Relaxed structures: Hg0.0625Zn0.1875Mg0.75Se/CdS on InP(001)

Each layer is strained to the substrate's lattice, and an alloy is one quasirandom cell.

Bulk Hg0.0625Zn0.1875Mg0.75Se, strained in its (001) plane (1 Hg, 12 Mg, 16 Se and 3 Zn atoms), relaxed in r2SCAN+rVV10:
32
Lattice="8.3226 0 0 0 8.3226 0 0 0 11.8071" pbc="T T T"
Mg 4.218 0.01 0.747
Hg 8.276 0.025 0.764
Mg 4.204 4.154 0.762
Mg 8.277 4.152 0.77
Se 2.162 0.002 2.249
Se 2.08 4.15 2.188
Se 6.24 4.156 2.335
Se 6.184 8.32 2.398
Mg 2.081 2.092 3.686
Zn 6.236 2.096 3.725
Mg 2.081 6.225 3.682
Zn 6.239 6.217 3.722
Se 4.211 2.087 5.124
Se 8.27 2.079 5.114
Se 4.218 6.238 5.133
Se 8.265 6.238 5.126
Mg 4.203 0.008 6.616
Mg 8.284 0.005 6.617
Mg 4.195 4.158 6.618
Mg 8.284 4.153 6.618
Se 2.083 4.162 8.07
Se 2.084 8.317 8.073
Se 6.242 0.06 8.169
Se 6.235 4.111 8.157
Mg 2.092 2.079 9.572
Zn 6.219 2.093 9.577
Mg 2.095 6.24 9.582
Mg 6.229 6.243 9.59
Se 4.226 2.083 11.036
Se 8.251 2.152 10.971
Se 8.32 6.173 11.032
Se 4.17 6.24 11.092

A superlattice of the two layers (24 Cd, 2 Hg, 17 Mg, 24 S, 24 Se and 5 Zn atoms), relaxed in r2SCAN:
96
Lattice="8.3226 0 0 0 8.3226 0 0 0 35.1949" pbc="T T T"
Hg 8.274 0.007 0.825
Mg 4.187 4.163 0.789
Mg 8.298 4.166 0.807
Mg 4.194 8.318 0.758
Se 2.084 4.169 2.233
Se 6.236 4.164 2.345
Se 2.166 8.312 2.293
Se 6.157 8.319 2.415
Mg 2.076 2.096 3.7
Zn 6.223 2.103 3.736
Mg 2.077 6.224 3.732
Zn 6.226 6.218 3.746
Se 4.201 2.089 5.14
Se 8.263 2.083 5.123
Se 4.213 6.238 5.171
Se 8.253 6.242 5.156
Mg 4.195 0.018 6.633
Mg 8.282 0.018 6.63
Mg 4.19 4.149 6.636
Mg 8.283 4.147 6.631
Se 2.079 4.162 8.073
Se 2.078 8.321 8.077
Se 6.239 0.065 8.171
Se 6.233 4.119 8.158
Mg 2.093 2.081 9.562
Zn 6.221 2.1 9.571
Mg 2.097 6.24 9.571
Mg 6.232 6.249 9.587
Se 4.222 2.087 11.019
Se 8.256 2.158 10.958
Se 0 6.168 11.022
Se 4.168 6.241 11.076
Mg 4.21 0.015 12.529
Mg 4.194 4.151 12.548
Hg 8.268 0.028 12.557
Mg 8.279 4.147 12.573
Se 2.162 0.01 14.038
Se 2.08 4.143 13.978
Se 6.23 4.158 14.12
Se 6.169 0.003 14.186
Mg 2.078 2.093 15.487
Zn 6.222 2.101 15.522
Mg 2.078 6.222 15.458
Zn 6.225 6.22 15.517
Se 4.203 2.09 16.913
Se 8.261 2.082 16.889
Se 4.198 6.229 16.899
Se 8.269 6.237 16.876
Cd 4.185 4.164 18.535
Cd 8.299 4.163 18.509
Cd 4.183 8.316 18.512
Cd 8.296 8.317 18.502
S 2.076 8.319 19.95
S 2.074 4.16 19.961
S 6.249 4.162 20.011
S 6.243 8.319 20.001
Cd 2.081 2.075 21.431
Cd 2.081 6.242 21.433
Cd 6.246 2.076 21.464
Cd 6.246 6.243 21.468
S 0.012 2.078 22.911
S 4.155 2.078 22.909
S 0.012 6.241 22.914
S 4.154 6.24 22.911
Cd 0.008 4.159 24.377
Cd 4.163 4.159 24.377
Cd 0.008 8.321 24.376
Cd 4.164 8.321 24.376
S 2.085 4.159 25.845
S 6.248 4.159 25.841
S 2.085 8.321 25.841
S 6.248 8.321 25.837
Cd 2.085 2.076 27.304
Cd 6.252 2.076 27.306
Cd 2.084 6.242 27.304
Cd 6.252 6.242 27.305
S 0.009 2.075 28.776
S 4.166 2.07 28.764
S 0.009 6.244 28.776
S 4.166 6.248 28.764
Cd 0.018 4.159 30.234
Cd 4.161 4.159 30.209
Cd 0.016 8.321 30.247
Cd 4.162 8.32 30.239
S 2.101 4.16 31.7
S 6.239 4.159 31.668
S 2.093 8.321 31.728
S 6.247 8.321 31.699
Cd 6.233 2.089 33.139
Cd 6.236 6.23 33.139
Cd 2.108 2.088 33.18
Cd 2.104 6.232 33.183
S 8.314 2.163 34.6
S 8.312 6.166 34.601
S 4.19 2.085 34.667
S 4.19 6.235 34.662
